Relaxed structures: Fm-3m CaO(100) on P-3m1 MgAl2C2(10-11)

4 cells of CaO(100) on 2 of MgAl2C2(10-11), with [011] along [1-210]; the film is strained by −0.7% and −4.8% in the plane and +1.5% along its normal. The learned potential PET-MAD placed the film on the substrate, for up to three pairs of terminations. DFT then relaxed up to 6 Å on each side of the interface, with the rest of the substrate held and the rest of the film rigid, and the same atoms of each slab alone.

The interface (28 Al, 28 C, 32 Ca, 14 Mg and 32 O atoms), relaxed in r2SCAN+rVV10:
134
Lattice="3.3662 0 0 0 12.9119 0 0 0 50.4" pbc="T T F"
Al 3.363 2.27 7.253
Al 1.68 8.726 7.253
C 1.682 3.175 7.693
C 3.365 9.631 7.693
Mg 0.002 5.127 7.829
Mg 1.685 11.582 7.829
C 3.365 0.401 8.067
C 1.682 6.857 8.067
Al 1.681 1.175 8.776
Al 3.364 7.631 8.776
Al 1.683 3.653 9.653
Al 0 10.109 9.653
C 0 4.504 10.332
C 1.683 10.96 10.332
Mg 1.682 6.33 10.538
Mg 3.365 12.786 10.538
C 1.683 1.69 10.709
C 0 8.146 10.709
Al 3.366 2.558 11.333
Al 1.683 9.014 11.333
Al 0 4.968 12.29
Al 1.683 11.424 12.29
C 1.683 5.821 12.947
C 0 12.277 12.947
Mg 1.683 1.19 13.113
Mg 0 7.646 13.113
C 0 3.015 13.278
C 1.683 9.471 13.278
Al 1.683 3.869 13.935
Al 0 10.325 13.935
Al 1.683 6.285 14.891
Al 0 12.741 14.891
C 1.683 0.682 15.548
C 0 7.138 15.548
Mg 0 2.507 15.714
Mg 1.683 8.963 15.714
C 1.683 4.332 15.879
C 0 10.788 15.879
Al 0 5.185 16.536
Al 1.683 11.641 16.536
Al 1.683 1.145 17.492
Al 0 7.601 17.492
C 0 1.998 18.149
C 1.683 8.454 18.149
Mg 1.683 3.823 18.315
Mg 0 10.279 18.315
C 0 5.648 18.48
C 1.683 12.104 18.48
Al 0.005 0.053 19.143
Al 1.678 6.508 19.143
Al 0.173 2.451 20.104
Al 1.51 8.9 20.108
C 1.872 3.324 20.772
C 3.178 9.778 20.769
Mg 0.18 5.091 20.894
Mg 1.504 11.54 20.89
C 0.223 0.533 21.082
C 1.461 6.987 21.081
Al 1.933 1.364 21.763
Al 3.116 7.804 21.774
Al 2.014 3.819 22.724
Al 3.036 10.265 22.718
C 0.32 4.498 23.476
C 1.364 10.961 23.466
Mg 0.424 0.006 23.562
C 2.114 1.723 23.743
Mg 1.219 6.461 23.652
C 2.939 8.186 23.752
Al 0.459 2.673 24.316
Al 1.231 9.143 24.318
Ca 2.551 4.651 26.018
Ca 2.514 11.12 26.017
O 0.653 2.894 26.155
O 1.046 9.359 26.157
Ca 2.338 1.266 26.323
O 0.983 6.203 26.291
Ca 2.728 7.736 26.324
O 0.722 12.649 26.342
Ca 0.813 2.966 28.629
O 2.537 4.555 28.614
Ca 0.891 9.427 28.632
O 2.535 11.005 28.632
O 2.49 1.35 28.669
Ca 0.891 6.155 28.656
O 2.581 7.8 28.664
Ca 0.813 12.609 28.664
Ca 2.538 1.336 31.061
O 0.855 2.95 31.061
Ca 2.538 4.564 31.061
O 0.855 6.178 31.061
Ca 2.538 7.792 31.061
O 0.855 9.406 31.061
Ca 2.538 11.02 31.061
O 0.855 12.634 31.061
O 2.538 1.336 33.495
Ca 0.855 2.95 33.495
O 2.538 4.564 33.495
Ca 0.855 6.178 33.495
O 2.538 7.792 33.495
Ca 0.855 9.406 33.495
O 2.538 11.02 33.495
Ca 0.855 12.634 33.495
Ca 2.538 1.336 35.928
O 0.855 2.95 35.928
Ca 2.538 4.564 35.928
O 0.855 6.178 35.928
Ca 2.538 7.792 35.928
O 0.855 9.406 35.928
Ca 2.538 11.02 35.928
O 0.855 12.634 35.928
O 2.538 1.336 38.361
Ca 0.855 2.95 38.361
O 2.538 4.564 38.361
Ca 0.855 6.178 38.361
O 2.538 7.792 38.361
Ca 0.855 9.406 38.361
O 2.538 11.02 38.361
Ca 0.855 12.634 38.361
Ca 2.538 1.335 40.781
O 0.855 2.95 40.766
Ca 2.538 4.563 40.781
O 0.855 6.178 40.766
Ca 2.538 7.791 40.781
O 0.855 9.406 40.766
Ca 2.538 11.019 40.781
O 0.855 12.634 40.766
O 2.538 1.334 43.145
O 2.538 4.562 43.145
O 2.538 7.79 43.145
O 2.538 11.018 43.145
Ca 0.856 2.947 43.188
Ca 0.856 6.175 43.188
Ca 0.856 9.403 43.188
Ca 0.856 12.631 43.188

The slab of P-3m1 MgAl2C2(10-11) alone (28 Al, 28 C and 14 Mg atoms), relaxed in r2SCAN+rVV10:
70
Lattice="3.3662 0 0 0 12.9119 0 0 0 30.24" pbc="T T F"
Al 3.363 2.27 6.66
Al 1.68 8.726 6.66
C 1.682 3.175 7.1
C 3.365 9.631 7.1
Mg 0.002 5.127 7.236
Mg 1.685 11.582 7.236
C 3.365 0.401 7.474
C 1.682 6.857 7.474
Al 1.681 1.175 8.184
Al 3.364 7.631 8.184
Al 1.683 3.653 9.06
Al 0 10.109 9.06
C 0 4.504 9.739
C 1.683 10.96 9.739
Mg 1.682 6.33 9.945
Mg 3.365 12.786 9.945
C 1.683 1.69 10.117
C 0 8.146 10.117
Al 3.366 2.558 10.74
Al 1.683 9.014 10.74
Al 0 4.968 11.697
Al 1.683 11.424 11.697
C 1.683 5.821 12.354
C 0 12.277 12.354
Mg 1.683 1.19 12.52
Mg 0 7.646 12.52
C 0 3.015 12.685
C 1.683 9.471 12.685
Al 1.683 3.869 13.342
Al 0 10.325 13.342
Al 1.683 6.285 14.298
Al 0 12.741 14.298
C 1.683 0.682 14.955
C 0 7.138 14.955
Mg 0 2.507 15.121
Mg 1.683 8.963 15.121
C 1.683 4.332 15.286
C 0 10.788 15.286
Al 0 5.185 15.943
Al 1.683 11.641 15.943
Al 1.683 1.145 16.899
Al 0 7.601 16.899
C 0 1.998 17.556
C 1.683 8.454 17.556
Mg 1.683 3.823 17.722
Mg 0 10.279 17.722
C 0 5.648 17.887
C 1.683 12.104 17.887
Al 0 0.052 18.545
Al 1.683 6.508 18.545
Al 0 2.458 19.504
Al 1.683 8.914 19.504
C 1.683 3.318 20.138
C 0 9.774 20.138
Mg 0 5.143 20.3
Mg 1.683 11.599 20.3
C 0 0.516 20.502
C 1.683 6.972 20.502
Al 1.683 1.361 21.179
Al 0 7.817 21.179
Al 1.683 3.834 22.069
Al 0 10.29 22.069
C 0 4.617 22.769
C 1.683 11.073 22.769
Mg 1.684 6.337 22.993
Mg 0.001 12.793 22.993
C 1.683 1.845 23.143
C 0 8.301 23.143
Al 0 2.748 23.592
Al 1.683 9.204 23.592

The strained slab of Fm-3m CaO(100) alone (32 Ca and 32 O atoms), relaxed in r2SCAN+rVV10:
64
Lattice="3.3662 0 0 0 12.9119 0 0 0 30.24" pbc="T T F"
Ca 2.538 1.345 6.654
O 0.854 2.958 6.68
Ca 2.538 4.572 6.654
O 0.854 6.186 6.68
Ca 2.538 7.8 6.654
O 0.854 9.415 6.68
Ca 2.538 11.028 6.654
O 0.854 12.642 6.68
O 2.538 1.345 9.042
O 2.537 4.573 9.042
O 2.537 7.801 9.042
O 2.538 11.029 9.042
Ca 0.854 2.959 9.053
Ca 0.854 6.187 9.053
Ca 0.854 9.415 9.053
Ca 0.854 12.643 9.053
Ca 2.537 1.346 11.47
O 0.854 2.96 11.47
Ca 2.537 4.574 11.47
O 0.854 6.188 11.47
Ca 2.537 7.801 11.47
O 0.854 9.415 11.47
Ca 2.537 11.029 11.47
O 0.854 12.643 11.47
O 2.537 1.346 13.904
Ca 0.854 2.96 13.904
O 2.537 4.574 13.904
Ca 0.854 6.188 13.904
O 2.537 7.801 13.904
Ca 0.854 9.415 13.904
O 2.537 11.029 13.904
Ca 0.854 12.643 13.904
Ca 2.537 1.346 16.337
O 0.854 2.96 16.337
Ca 2.537 4.574 16.337
O 0.854 6.188 16.337
Ca 2.537 7.801 16.337
O 0.854 9.415 16.337
Ca 2.537 11.029 16.337
O 0.854 12.643 16.337
O 2.537 1.346 18.77
Ca 0.854 2.96 18.77
O 2.537 4.574 18.77
Ca 0.854 6.188 18.77
O 2.537 7.801 18.77
Ca 0.854 9.415 18.77
O 2.537 11.029 18.77
Ca 0.854 12.643 18.77
Ca 2.537 1.344 21.19
O 0.854 2.96 21.175
Ca 2.537 4.572 21.19
O 0.854 6.188 21.175
Ca 2.537 7.8 21.19
O 0.854 9.416 21.175
Ca 2.537 11.028 21.19
O 0.854 12.644 21.175
O 2.538 1.343 23.554
Ca 0.855 2.957 23.597
O 2.538 4.571 23.554
Ca 0.855 6.185 23.597
O 2.538 7.799 23.554
Ca 0.855 9.413 23.597
O 2.538 11.027 23.554
Ca 0.855 12.641 23.597
